Relaxed point defects in ZnGeTeO6 (P321)

Each is one defect in a periodic cell, named by the atoms that it adds and removes. Nearby atoms may have rearranged, and its site needn't be the most stable one. Unless it was free, the lattice is the bulk crystal's, which may come from another functional.

One interstitial Te atom (Ge9O54Te10Zn9, charge +6), loosely relaxed in r2SCAN:
82
Lattice="8.4855 0 -4.5525 -4.2428 7.3487 -4.5525 4.2428 7.3487 4.5525" pbc="T T T"
O 7.094 8.869 -5.886
O 1.627 9.066 -5.872
O 4.217 4.056 -5.835
O -0.187 6.585 -5.785
O 5.721 11.584 -5.754
O 7.264 3.85 -5.747
O 2.899 6.524 -5.661
O 5.64 6.472 -5.706
O 4.162 9 -5.64
Zn 5.839 4.611 -4.645
Te 4.327 7.152 -4.578
Zn 6.098 9.946 -4.579
Zn 1.101 7.071 -4.461
Te 2.813 9.784 -4.518
O 7.085 0.574 -3.55
O 2.827 8.135 -3.583
O 5.577 8.141 -3.532
O 1.435 10.517 -3.483
O 8.527 13.074 -3.499
O 5.72 3.043 -3.394
O 4.298 5.728 -3.397
O -2.917 8.114 -3.445
O -0.183 8.206 -3.396
O 8.451 3.302 -3.275
O 2.987 3.521 -3.329
O -1.316 5.716 -3.307
O 8.225 8.171 -3.341
O 7.275 10.775 -3.332
O 5.7 12.983 -3.33
O 1.481 5.639 -3.228
O 7.062 5.679 -3.199
O 4 10.44 -3.147
Ge 7.179 2.146 -2.834
Ge -1.616 7.282 -2.355
Te -0.079 9.768 -2.358
Te 4.184 2.503 -2.344
Ge 6.835 7.362 -2.271
Te 8.525 9.752 -2.29
Ge 7.231 12.396 -2.323
Te 0.036 4.858 -2.207
Te 8.542 4.949 -2.235
Ge 2.955 5.135 -2.181
Te 4.293 12.375 -2.223
Ge 3.001 9.744 -1.531
O 2.895 1.624 -1.253
O 4.261 4.081 -1.271
O 7.106 8.94 -1.274
O 1.411 9.026 -1.316
O 9.953 8.98 -1.264
O 0.004 11.362 -1.324
O 5.725 11.616 -1.269
O 1.543 4.327 -1.16
O -0.232 6.485 -1.241
O 8.226 6.483 -1.189
O 11.389 6.518 -1.136
O 5.576 6.622 -1.09
O 2.9 6.654 -1.081
O 3.004 11.44 -1.076
O 1.442 13.847 -1.112
O 0.02 1.561 -1.038
O 7.17 3.98 -1.03
O 4.429 8.944 -0.99
Zn 1.579 2.664 -0.056
Zn 9.607 7.314 -0.069
Te 0.068 14.608 -0.086
Zn 5.698 4.974 -0.022
Zn 1.095 7.267 0.025
Te 4.253 7.356 0.092
Zn 5.901 10.059 0.055
Zn 1.512 12.009 0.17
O 2.854 8.177 1.044
O 4.258 5.768 1.118
O 5.633 8.15 1.142
O 2.95 3.451 1.195
O 1.535 10.344 1.225
O 1.461 5.67 1.29
O 7.134 5.758 1.29
O 8.318 8.225 1.258
O 4.251 10.585 1.308
Ge 2.963 5.067 2.282
Ge 6.857 7.388 2.292
Ge 2.976 9.581 2.301

One interstitial Te atom (Ge9O54Te10Zn9, charge +4), loosely relaxed in r2SCAN:
82
Lattice="8.4855 0 -4.5525 -4.2428 7.3487 -4.5525 4.2428 7.3487 4.5525" pbc="T T T"
O 4.153 4.114 -5.892
O 7.182 3.88 -5.692
O 2.868 6.529 -5.693
O 6.993 8.965 -5.684
O 5.742 11.725 -5.748
O 5.552 6.485 -5.625
O 4.197 8.9 -5.629
Zn 1.4 5.61 -4.765
Zn 5.764 4.703 -4.554
Te 4.258 7.33 -4.557
Zn 5.715 10.074 -4.549
Te 1.061 8.255 -4.391
O 7.142 0.818 -3.496
O 5.739 3.086 -3.455
O 1.251 10.089 -3.54
O 8.578 13.176 -3.515
O 4.151 5.793 -3.447
O -2.869 8.189 -3.42
O 2.848 8.182 -3.404
O 5.537 8.158 -3.441
O 4.081 10.537 -3.366
O 7.254 10.802 -3.441
O 5.682 13.028 -3.367
O 8.519 3.349 -3.312
O 2.854 3.547 -3.343
O 8.218 8.222 -3.34
O -1.333 5.797 -3.206
O 7.053 5.773 -3.242
O -0.396 8.311 -3.112
O 1.414 5.856 -2.974
Te 4.203 2.555 -2.514
Te 4.175 12.209 -2.477
Ge 7.259 12.433 -2.501
Ge 7.307 2.313 -2.419
Ge 6.821 7.38 -2.264
Te 8.495 9.811 -2.338
Te 8.491 4.97 -2.235
Ge -1.741 7.328 -2.173
Ge 2.953 5.182 -2.098
Ge 2.991 9.584 -2.097
Te -0.14 9.921 -2.052
Te -0.039 4.914 -2.05
O 5.742 1.853 -1.462
O 2.895 11.272 -1.353
O 5.669 11.523 -1.4
O 7.245 3.89 -1.263
O 4.23 4.087 -1.322
O 7.081 8.992 -1.302
O 9.921 9.036 -1.299
O 1.394 9.06 -1.253
O 4.041 13.712 -1.311
O 3.116 1.585 -1.194
O 8.224 6.542 -1.202
O 0.034 11.578 -1.231
O 0.089 1.647 -1.097
O 1.528 4.337 -1.105
O -0.308 6.537 -1.093
O 5.573 6.586 -1.077
O 11.392 6.648 -1.092
O 1.454 13.957 -1.072
O 2.872 6.664 -1.013
O 4.286 8.954 -1.013
Zn 5.796 4.693 -0.131
Zn 9.65 7.401 -0.081
Te 0.055 0.067 -0.036
Zn 1.625 2.707 0.046
Zn 5.802 9.975 -0.013
Zn 1.131 7.379 0.085
Te 4.274 7.36 0.086
Zn 1.679 12.071 0.081
O 4.277 5.756 1.102
O 2.902 8.167 1.124
O 5.64 8.197 1.141
O 7.037 5.771 1.165
O 8.254 8.224 1.18
O 1.531 10.417 1.214
O 2.949 3.508 1.338
O 1.436 5.762 1.303
O 4.222 10.731 1.324
Ge 2.929 5.204 2.296
Ge 6.874 7.361 2.261
Ge 2.959 9.629 2.288

One interstitial Te atom (Ge9O54Te10Zn9, charge +5, atomic moments summing to 0.9 μB), loosely relaxed in r2SCAN:
82
Lattice="8.4855 0 -4.5525 -4.2428 7.3487 -4.5525 4.2428 7.3487 4.5525" pbc="T T T"
O 7.086 8.861 -5.872
O 1.587 9.029 -5.925
O 7.265 3.852 -5.751
O 4.226 4.063 -5.832
O -0.192 6.576 -5.776
O 5.694 11.6 -5.763
O 2.897 6.529 -5.654
O 5.644 6.471 -5.708
O 4.177 8.948 -5.679
Zn 5.846 4.629 -4.638
Te 4.335 7.159 -4.582
Zn 6.08 9.972 -4.583
Zn 1.113 7.093 -4.463
Te 2.809 9.829 -4.525
O 7.09 0.592 -3.56
O 2.863 8.119 -3.561
O -2.901 8.108 -3.462
O 5.58 8.156 -3.533
O 8.523 13.084 -3.488
O 5.715 3.034 -3.435
O 4.306 5.724 -3.407
O -0.175 8.214 -3.377
O 8.465 3.295 -3.314
O 2.994 3.506 -3.329
O -1.316 5.713 -3.303
O 7.075 5.734 -3.268
O 8.226 8.196 -3.348
O 1.433 10.553 -3.308
O 7.264 10.782 -3.319
O 5.695 12.981 -3.303
O 1.486 5.639 -3.229
O 4.084 10.488 -3.075
Ge 7.18 2.161 -2.817
Te 4.206 2.477 -2.359
Ge -1.612 7.28 -2.353
Te 8.518 4.96 -2.273
Ge 6.833 7.372 -2.283
Te -0.08 9.778 -2.318
Te 8.523 9.763 -2.286
Ge 7.228 12.405 -2.306
Te 0.042 4.857 -2.209
Ge 2.968 5.12 -2.193
Te 4.293 12.345 -2.191
Ge 2.983 9.748 -1.573
O 2.898 1.61 -1.269
O 4.268 4.059 -1.273
O 7.098 8.948 -1.278
O 1.403 9.012 -1.262
O 9.949 8.975 -1.268
O -0.054 11.365 -1.262
O 7.142 4.025 -1.212
O 1.55 4.317 -1.167
O -0.22 6.483 -1.241
O 8.231 6.503 -1.221
O 5.748 11.643 -1.223
O 11.381 6.519 -1.134
O 2.903 6.637 -1.085
O 5.581 6.618 -1.093
O 1.431 13.842 -1.118
O 0.025 1.556 -1.049
O 4.398 8.939 -0.98
O 3.004 11.429 -1.031
Zn 1.596 2.654 -0.056
Zn 9.606 7.295 -0.065
Te 0.061 14.609 -0.085
Zn 5.71 4.95 -0.027
Zn 1.098 7.281 0.028
Te 4.251 7.344 0.087
Zn 5.893 10.052 0.053
Zn 1.495 12.005 0.163
O 4.255 5.754 1.116
O 5.628 8.138 1.14
O 2.856 8.16 1.06
O 2.942 3.443 1.216
O 8.295 8.206 1.229
O 1.535 10.351 1.232
O 1.465 5.673 1.277
O 7.141 5.733 1.296
O 4.257 10.579 1.315
Ge 2.95 5.061 2.291
Ge 6.86 7.369 2.28
Ge 2.973 9.577 2.3

One interstitial Ge atom (Ge10O54Te9Zn9, charge +4), loosely relaxed in r2SCAN:
82
Lattice="8.4855 0 -4.5525 -4.2428 7.3487 -4.5525 4.2428 7.3487 4.5525" pbc="T T T"
O 4.162 4.081 -5.936
O 7.212 3.915 -5.768
O 7.109 8.926 -5.845
O 1.462 9.021 -5.832
O -0.247 6.534 -5.719
O 5.771 11.801 -5.741
O 2.824 6.533 -5.607
O 5.598 6.582 -5.594
O 4.241 8.911 -5.642
Zn 5.767 10.052 -5.082
Zn 5.79 4.657 -4.56
Te 4.207 7.341 -4.557
Zn 1.113 7.401 -4.499
O 7.108 0.77 -3.467
O 2.858 8.142 -3.47
O -2.908 8.16 -3.457
O 8.477 13.097 -3.528
O 3.117 3.552 -3.363
O 4.297 5.825 -3.435
O -0.283 8.243 -3.373
O 5.633 8.217 -3.373
O 1.474 10.414 -3.379
O 5.783 3.063 -3.337
O 1.433 5.687 -3.29
O 7.107 5.726 -3.294
O -1.418 5.76 -3.269
O 8.255 8.179 -3.309
O 4.259 10.569 -3.263
O 7.007 10.628 -3.316
O 8.51 3.253 -3.249
O 5.669 13.002 -3.196
Te -0.051 9.835 -2.356
Te 8.575 9.795 -2.382
Ge 7.193 2.26 -2.309
Te 4.297 2.484 -2.29
Te 8.518 4.905 -2.268
Ge 2.961 5.147 -2.258
Ge 6.91 7.237 -2.264
Ge -1.668 7.353 -2.314
Ge 2.78 9.607 -2.306
Ge 5.629 9.783 -2.277
Ge 7.241 12.556 -2.305
Te -0.013 4.955 -2.217
Te 4.17 12.34 -2.201
O 2.835 1.673 -1.314
O 4.225 4.117 -1.261
O 1.515 4.329 -1.25
O 1.365 9.029 -1.299
O 7.007 8.992 -1.31
O 9.92 9.044 -1.288
O 2.93 11.251 -1.277
O -0.062 11.442 -1.282
O 7.286 3.896 -1.208
O -0.261 6.543 -1.223
O 8.259 6.5 -1.207
O 4.272 8.997 -1.205
O 5.665 11.396 -1.248
O 0.036 1.623 -1.103
O 2.879 6.637 -1.102
O 5.614 6.58 -1.087
O 11.354 6.646 -1.119
O 1.367 13.932 -1.109
Zn 5.816 4.667 -0.059
Te 0.001 0.04 -0.027
Zn 1.563 2.734 -0.024
Zn 1.132 7.346 -0.028
Te 4.249 7.345 0.007
Zn 9.627 7.37 0.021
Zn 1.555 12.055 -0.037
Zn 5.805 10.104 0.543
O 2.895 8.216 1.014
O 4.288 5.797 1.087
O 5.602 8.194 1.067
O 1.51 10.413 1.148
O 2.93 3.508 1.227
O 8.241 8.24 1.216
O 1.442 5.724 1.26
O 7.094 5.796 1.268
O 4.136 10.686 1.266
Ge 2.97 5.177 2.263
Ge 6.829 7.42 2.286
Ge 2.978 9.623 2.296

One interstitial Ge atom (Ge10O54Te9Zn9, charge +2), loosely relaxed in r2SCAN:
82
Lattice="8.4855 0 -4.5525 -4.2428 7.3487 -4.5525 4.2428 7.3487 4.5525" pbc="T T T"
O 7.06 8.909 -5.902
O 7.281 3.88 -5.766
O 4.211 4.072 -5.83
O -0.233 6.475 -5.787
O 1.499 9.065 -5.788
O 4.006 9.242 -5.76
O 5.704 11.582 -5.761
O 2.793 6.436 -5.735
O 5.708 6.412 -5.698
Zn 5.859 4.608 -4.592
Zn 1.159 7.156 -4.583
Te 4.342 7.168 -4.567
Ge 2.755 9.881 -4.565
Zn 5.966 9.919 -4.518
O 7.079 0.642 -3.562
O 1.411 10.585 -3.452
O 8.514 13.06 -3.518
O 5.73 3.012 -3.353
O 8.402 3.375 -3.374
O 4.34 5.641 -3.397
O -2.931 8.113 -3.446
O -0.204 8.192 -3.39
O 5.718 8.173 -3.404
O 2.687 8.482 -3.361
O 5.635 12.954 -3.368
O 2.987 3.451 -3.301
O -1.321 5.722 -3.325
O 1.493 5.672 -3.273
O 8.315 8.198 -3.292
O 4.069 10.565 -3.325
O 7.28 10.771 -3.346
O 7.085 5.739 -3.208
Ge 7.221 2.172 -2.69
Te -0.054 9.787 -2.379
Te 4.216 2.468 -2.273
Ge -1.628 7.293 -2.328
Te 8.543 9.79 -2.276
Te 4.232 12.263 -2.288
Ge 7.17 12.397 -2.331
Te 0.045 4.894 -2.243
Te 8.472 4.914 -2.193
Ge 2.979 5.123 -2.238
Ge 6.869 7.398 -2.24
Ge 2.933 9.568 -1.895
O -0.194 6.504 -1.254
O -0.057 11.399 -1.335
O 5.68 11.54 -1.32
O 2.86 1.593 -1.241
O 4.207 4.073 -1.239
O 1.544 4.345 -1.196
O 8.237 6.503 -1.177
O 7.179 8.964 -1.205
O 9.977 9.018 -1.246
O 1.315 9.105 -1.191
O 2.958 11.273 -1.209
O 0.031 1.556 -1.059
O 7.069 4.054 -1.094
O 11.36 6.532 -1.124
O 5.58 6.635 -1.059
O 2.891 6.661 -1.107
O 1.405 13.846 -1.111
O 4.336 8.976 -0.984
Zn 1.542 2.687 -0.05
Te 0.039 14.612 -0.065
Zn 5.651 4.944 0.005
Zn 1.108 7.307 0.03
Zn 9.604 7.327 -0.033
Zn 5.881 10.06 0.023
Te 4.239 7.387 0.068
Zn 1.533 11.972 0.051
O 4.194 5.8 1.108
O 2.856 8.166 1.09
O 5.621 8.155 1.143
O 2.918 3.451 1.19
O 1.405 5.682 1.316
O 7.082 5.77 1.275
O 8.311 8.202 1.292
O 1.553 10.399 1.254
O 4.265 10.606 1.298
Ge 2.904 5.074 2.278
Ge 6.858 7.356 2.292
Ge 2.984 9.606 2.295

One interstitial Ge atom (Ge10O54Te9Zn9, charge +3, atomic moments summing to 0.9 μB), loosely relaxed in r2SCAN:
82
Lattice="8.4855 0 -4.5525 -4.2428 7.3487 -4.5525 4.2428 7.3487 4.5525" pbc="T T T"
O 7.067 8.913 -5.901
O 7.26 3.879 -5.756
O 4.204 4.079 -5.824
O -0.237 6.486 -5.782
O 1.528 9.066 -5.8
O 5.702 11.593 -5.764
O 2.825 6.509 -5.672
O 5.655 6.471 -5.698
O 4.045 9.111 -5.703
Zn 5.837 4.622 -4.599
Zn 1.116 7.161 -4.558
Te 4.322 7.198 -4.563
Ge 2.778 9.868 -4.566
Zn 5.989 9.967 -4.544
O 7.077 0.628 -3.551
O -2.932 8.124 -3.451
O 5.649 8.176 -3.466
O 8.514 13.073 -3.5
O 5.732 3.02 -3.364
O 4.298 5.708 -3.395
O -0.2 8.2 -3.389
O 2.793 8.397 -3.422
O 1.465 10.534 -3.426
O 8.421 3.335 -3.328
O 2.988 3.477 -3.305
O -1.341 5.726 -3.312
O 1.473 5.679 -3.254
O 8.261 8.2 -3.315
O 4.087 10.55 -3.316
O 7.269 10.787 -3.34
O 5.659 12.982 -3.326
O 7.064 5.726 -3.219
Ge 7.208 2.152 -2.682
Te -0.054 9.79 -2.365
Te 4.218 2.478 -2.296
Ge -1.635 7.305 -2.337
Ge 6.846 7.383 -2.256
Te 8.522 9.79 -2.285
Te 4.24 12.27 -2.266
Ge 7.189 12.416 -2.314
Te 0.026 4.892 -2.229
Te 8.478 4.928 -2.214
Ge 2.956 5.127 -2.218
Ge 2.966 9.57 -1.899
O 9.949 9.007 -1.256
O -0.038 11.397 -1.329
O 5.708 11.59 -1.288
O 2.873 1.6 -1.247
O 4.223 4.083 -1.249
O 1.53 4.344 -1.183
O -0.227 6.504 -1.243
O 8.227 6.498 -1.185
O 7.13 8.961 -1.243
O 1.351 9.066 -1.238
O 2.977 11.272 -1.196
O 0.017 1.559 -1.056
O 7.102 3.997 -1.121
O 11.36 6.526 -1.125
O 5.576 6.623 -1.076
O 2.885 6.665 -1.101
O 1.408 13.849 -1.111
O 4.356 8.963 -0.993
Zn 1.55 2.681 -0.053
Te 0.036 14.614 -0.067
Zn 5.676 4.928 0.001
Zn 1.096 7.306 0.029
Zn 9.599 7.325 -0.042
Zn 5.87 10.073 0.038
Te 4.243 7.377 0.07
Zn 1.536 11.973 0.054
O 4.213 5.788 1.105
O 2.854 8.165 1.083
O 5.624 8.154 1.139
O 2.938 3.453 1.185
O 1.534 10.387 1.244
O 1.414 5.678 1.304
O 7.096 5.761 1.272
O 8.309 8.208 1.28
O 4.248 10.607 1.306
Ge 2.919 5.073 2.274
Ge 6.86 7.36 2.286
Ge 2.967 9.601 2.296

O in place of one Zn atom (Ge9O55Te9Zn8, charge +2), loosely relaxed in r2SCAN:
81
Lattice="8.4855 0 -4.5525 -4.2428 7.3487 -4.5525 4.2428 7.3487 4.5525" pbc="T T T"
O 7.217 3.882 -5.769
O 4.23 4.058 -5.848
O 1.453 9.093 -5.832
O 5.791 11.64 -5.786
O 2.909 6.564 -5.701
O 5.568 6.49 -5.575
O 4.289 8.915 -5.64
O -0.167 6.681 -5.376
O 0.614 7.367 -4.551
Zn 5.802 10.01 -4.569
Zn 5.786 4.654 -4.536
Te 4.154 7.339 -4.531
O -0.17 8.053 -3.718
O 7.119 0.777 -3.467
O 5.601 8.137 -3.502
O 8.535 13.105 -3.498
O 5.769 3.04 -3.357
O 4.236 5.763 -3.448
O -2.858 8.116 -3.446
O 2.873 8.138 -3.424
O 8.223 8.196 -3.373
O 1.568 10.45 -3.354
O 8.474 3.262 -3.254
O 2.989 3.434 -3.332
O 1.426 5.595 -3.269
O -1.406 5.703 -3.289
O 7.104 5.734 -3.268
O 4.229 10.611 -3.299
O 7.216 10.809 -3.348
O 5.683 13.069 -3.223
Ge 7.226 2.231 -2.269
Te 4.278 2.484 -2.317
Ge 2.94 5.108 -2.278
Ge 6.823 7.345 -2.303
Ge 2.998 9.549 -2.299
Te 8.479 9.783 -2.334
Te 0.085 9.908 -2.327
Ge 7.258 12.473 -2.268
Te 0.013 4.848 -2.234
Te 8.499 4.901 -2.223
Ge -1.791 7.202 -2.219
Te 4.334 12.162 -2.246
O -1.281 8.862 -1.513
O 2.843 1.651 -1.255
O 4.209 4.107 -1.29
O -0.247 6.51 -1.295
O 7.092 8.937 -1.292
O 1.435 9.009 -1.34
O 9.908 8.992 -1.296
O -0.018 11.463 -1.275
O 7.255 3.895 -1.194
O 1.505 4.304 -1.182
O 8.245 6.495 -1.205
O 3.036 11.258 -1.197
O 5.79 11.649 -1.188
O 0.026 1.578 -1.089
O 5.609 6.544 -1.067
O 2.836 6.572 -1.091
O 11.356 6.585 -1.084
O 4.267 8.932 -1.093
O 1.388 13.935 -1.098
Zn 5.782 4.672 -0.087
Te 0.001 0.004 -0.001
Zn 1.527 2.714 0.027
Zn 1.098 7.322 -0.003
Te 4.209 7.344 -0.027
Zn 9.601 7.384 -0.001
Zn 5.822 10.032 0.004
Zn 1.562 11.974 0.023
O 5.562 8.198 1.044
O 4.284 5.781 1.093
O 2.85 8.107 1.072
O 3.043 3.448 1.169
O 1.505 10.356 1.196
O 1.441 5.678 1.276
O 8.243 8.181 1.297
O 4.207 10.578 1.287
O 7.201 5.851 1.509
Ge 6.704 7.495 2.243
Ge 2.95 5.155 2.279
Ge 2.937 9.569 2.269

O in place of one Zn atom (Ge9O55Te9Zn8, charge -2), loosely relaxed in r2SCAN:
81
Lattice="8.4855 0 -4.5525 -4.2428 7.3487 -4.5525 4.2428 7.3487 4.5525" pbc="T T T"
O 4.224 4.066 -5.863
O 1.489 9.042 -5.857
O 7.261 3.917 -5.798
O -0.303 6.464 -5.82
O 7.04 8.976 -5.805
O 5.752 11.678 -5.776
O 2.918 6.558 -5.711
O 5.597 6.528 -5.608
O 4.251 8.916 -5.639
Zn 5.806 4.647 -4.583
Te 4.162 7.328 -4.54
Zn 5.768 10.029 -4.545
O 0.613 7.489 -3.773
O 7.101 0.785 -3.507
O 4.27 5.736 -3.468
O 5.628 8.117 -3.503
O 8.499 13.108 -3.503
O 5.77 3.053 -3.375
O 2.991 8.123 -3.351
O -2.934 8.154 -3.448
O 8.266 8.198 -3.364
O -0.462 8.285 -3.449
O 7.239 10.804 -3.367
O 8.471 3.264 -3.267
O 3.048 3.387 -3.328
O 1.549 5.449 -3.323
O 7.108 5.741 -3.293
O 1.525 10.4 -3.326
O 4.225 10.628 -3.279
O 5.689 13.019 -3.303
O -1.429 5.729 -3.238
Ge 7.199 2.236 -2.285
Te 4.303 2.394 -2.305
Te 0.061 4.932 -2.292
Ge 2.98 5.046 -2.265
Ge 6.83 7.352 -2.313
Ge 2.968 9.59 -2.289
Te 0.003 9.848 -2.285
Te 8.495 9.797 -2.348
Ge 7.193 12.461 -2.28
Te 8.492 4.906 -2.247
Ge -1.715 7.336 -2.22
Te 4.247 12.266 -2.245
O 2.848 1.591 -1.319
O 4.235 4.053 -1.272
O -0.203 6.537 -1.267
O 1.449 9.001 -1.283
O 7.102 8.953 -1.314
O 9.929 9.019 -1.314
O -0.023 11.481 -1.28
O 5.762 11.625 -1.262
O 7.245 3.906 -1.228
O 1.501 4.297 -1.166
O 8.249 6.514 -1.244
O 2.988 11.222 -1.229
O 0.019 1.582 -1.105
O 2.89 6.542 -1.073
O 5.613 6.548 -1.112
O 11.341 6.589 -1.109
O 4.288 8.949 -1.065
O 1.346 13.901 -1.1
Zn 1.576 2.679 -0.014
Zn 5.812 4.631 -0.014
Zn 9.623 7.333 -0.004
Zn 1.157 7.355 -0.032
Te 4.263 7.358 -0.016
Zn 5.836 10.07 0.018
Zn 1.607 12.036 -0.005
O 4.268 5.787 1.088
O 2.887 8.133 1.08
O 5.632 8.136 1.074
O 2.961 3.512 1.224
O 7.077 5.709 1.21
O 8.269 8.174 1.188
O 1.516 10.393 1.189
O 1.424 5.718 1.276
O 4.22 10.607 1.268
Ge 2.942 5.138 2.254
Ge 6.865 7.315 2.259
Ge 2.966 9.618 2.262
Te 4.236 7.35 4.537

O in place of one Zn atom (Ge9O55Te9Zn8, charge +1, atomic moments summing to 0.9 μB), loosely relaxed in r2SCAN:
81
Lattice="8.4855 0 -4.5525 -4.2428 7.3487 -4.5525 4.2428 7.3487 4.5525" pbc="T T T"
O 4.235 4.058 -5.855
O 7.225 3.868 -5.771
O 1.465 9.115 -5.84
O 5.793 11.64 -5.779
O 2.913 6.566 -5.701
O 5.574 6.5 -5.592
O 4.284 8.926 -5.643
O -0.241 6.664 -5.439
Zn 5.8 4.662 -4.551
O 0.579 7.355 -4.553
Zn 5.802 10.011 -4.568
Te 4.158 7.346 -4.537
O -0.234 8.044 -3.651
O 7.114 0.777 -3.471
O 4.24 5.773 -3.451
O 5.608 8.147 -3.5
O 8.526 13.1 -3.498
O 5.774 3.056 -3.378
O -2.873 8.113 -3.449
O 2.892 8.148 -3.422
O 8.229 8.195 -3.375
O 1.568 10.443 -3.359
O 8.474 3.265 -3.251
O 3.008 3.444 -3.34
O 1.432 5.582 -3.26
O -1.425 5.673 -3.261
O 7.11 5.739 -3.267
O 4.237 10.636 -3.269
O 7.216 10.809 -3.349
O 5.681 13.07 -3.207
Te 0.079 9.868 -2.358
Ge 7.208 2.246 -2.273
Te 4.294 2.486 -2.317
Ge 2.933 5.103 -2.282
Ge 6.825 7.346 -2.304
Ge 3.003 9.563 -2.297
Te 8.484 9.781 -2.337
Ge 7.255 12.471 -2.263
Te 0.027 4.849 -2.232
Te 8.507 4.907 -2.223
Ge -1.766 7.203 -2.242
Te 4.32 12.198 -2.209
O -1.292 8.864 -1.501
O 2.832 1.675 -1.282
O 4.216 4.119 -1.296
O -0.255 6.493 -1.275
O 7.094 8.94 -1.298
O 1.435 9.003 -1.349
O 9.91 8.989 -1.303
O -0.014 11.435 -1.294
O 7.262 3.914 -1.191
O 1.506 4.293 -1.166
O 8.254 6.503 -1.205
O 3.028 11.254 -1.185
O 5.79 11.652 -1.182
O 0.021 1.568 -1.093
O 5.613 6.546 -1.072
O 2.845 6.572 -1.084
O 11.354 6.571 -1.084
O 4.273 8.936 -1.084
O 1.372 13.93 -1.099
Zn 5.794 4.672 -0.075
Zn 1.53 2.701 0.014
Zn 1.106 7.314 -0.017
Te 4.217 7.344 -0.021
Te 12.723 7.35 -0.002
Zn 9.598 7.386 0.011
Zn 5.829 10.038 0.023
Zn 1.553 11.979 0.016
O 4.29 5.774 1.094
O 2.852 8.106 1.073
O 5.573 8.191 1.055
O 3.039 3.445 1.165
O 1.506 10.355 1.19
O 1.449 5.679 1.282
O 8.243 8.195 1.283
O 4.211 10.571 1.288
O 7.188 5.847 1.499
Ge 2.958 5.133 2.274
Ge 6.733 7.494 2.267
Ge 2.941 9.572 2.27

O in place of one Zn atom (Ge9O55Te9Zn8, charge -1, atomic moments summing to 0.9 μB), loosely relaxed in r2SCAN:
81
Lattice="8.4855 0 -4.5525 -4.2428 7.3487 -4.5525 4.2428 7.3487 4.5525" pbc="T T T"
O 4.214 4.065 -5.86
O 7.11 8.941 -5.89
O 1.478 9.06 -5.882
O 7.237 3.893 -5.778
O 5.762 11.66 -5.783
O 2.907 6.561 -5.693
O 5.583 6.514 -5.603
O 4.258 8.921 -5.641
Zn 5.782 4.653 -4.566
Te 4.162 7.34 -4.539
Zn 5.778 10.028 -4.549
O 0.631 7.606 -4.024
O 7.12 0.78 -3.493
O 4.256 5.755 -3.459
O -2.881 8.13 -3.45
O 5.629 8.131 -3.514
O 8.51 13.109 -3.486
O 5.761 3.055 -3.392
O -0.345 8.233 -3.375
O 8.258 8.2 -3.371
O 7.233 10.801 -3.37
O 8.477 3.26 -3.27
O 3.009 3.422 -3.327
O 7.106 5.738 -3.293
O 2.971 8.133 -3.349
O 1.511 10.385 -3.337
O 4.224 10.624 -3.287
O 5.687 13.026 -3.302
O 1.492 5.563 -3.239
O -1.391 5.73 -3.249
Ge 7.197 2.243 -2.292
Te 4.29 2.422 -2.328
Ge 2.971 5.071 -2.257
Ge 6.83 7.351 -2.313
Ge 2.993 9.596 -2.279
Te 8.493 9.797 -2.349
Te 0.032 9.883 -2.268
Te 4.24 12.265 -2.266
Ge 7.19 12.465 -2.274
Te 0.046 4.883 -2.237
Te 8.492 4.902 -2.246
Ge -1.731 7.278 -2.212
O 2.87 1.59 -1.299
O 4.233 4.068 -1.281
O -0.221 6.517 -1.253
O 1.425 8.999 -1.302
O 7.097 8.952 -1.317
O 9.92 9.006 -1.31
O -0.023 11.477 -1.255
O 5.749 11.646 -1.252
O 3.923 13.816 -1.291
O 7.245 3.901 -1.228
O 1.51 4.283 -1.151
O 8.254 6.51 -1.246
O 2.981 11.221 -1.239
O 0.026 1.573 -1.094
O 2.877 6.56 -1.065
O 5.606 6.553 -1.111
O 11.345 6.583 -1.098
O 4.283 8.948 -1.053
O 1.347 13.892 -1.099
Zn 1.579 2.668 -0.007
Zn 5.812 4.641 -0.032
Zn 1.149 7.338 -0.012
Zn 9.62 7.345 0
Te 4.259 7.351 -0.003
Zn 5.829 10.068 -0.001
Zn 1.621 12.035 0.013
O 4.264 5.772 1.092
O 2.877 8.122 1.087
O 5.618 8.142 1.085
O 3 3.473 1.227
O 7.07 5.707 1.203
O 8.251 8.193 1.181
O 1.521 10.388 1.193
O 1.435 5.693 1.272
O 4.221 10.597 1.282
Ge 6.854 7.321 2.249
Ge 2.944 5.138 2.268
Ge 2.957 9.595 2.272
Te 4.246 7.341 4.543
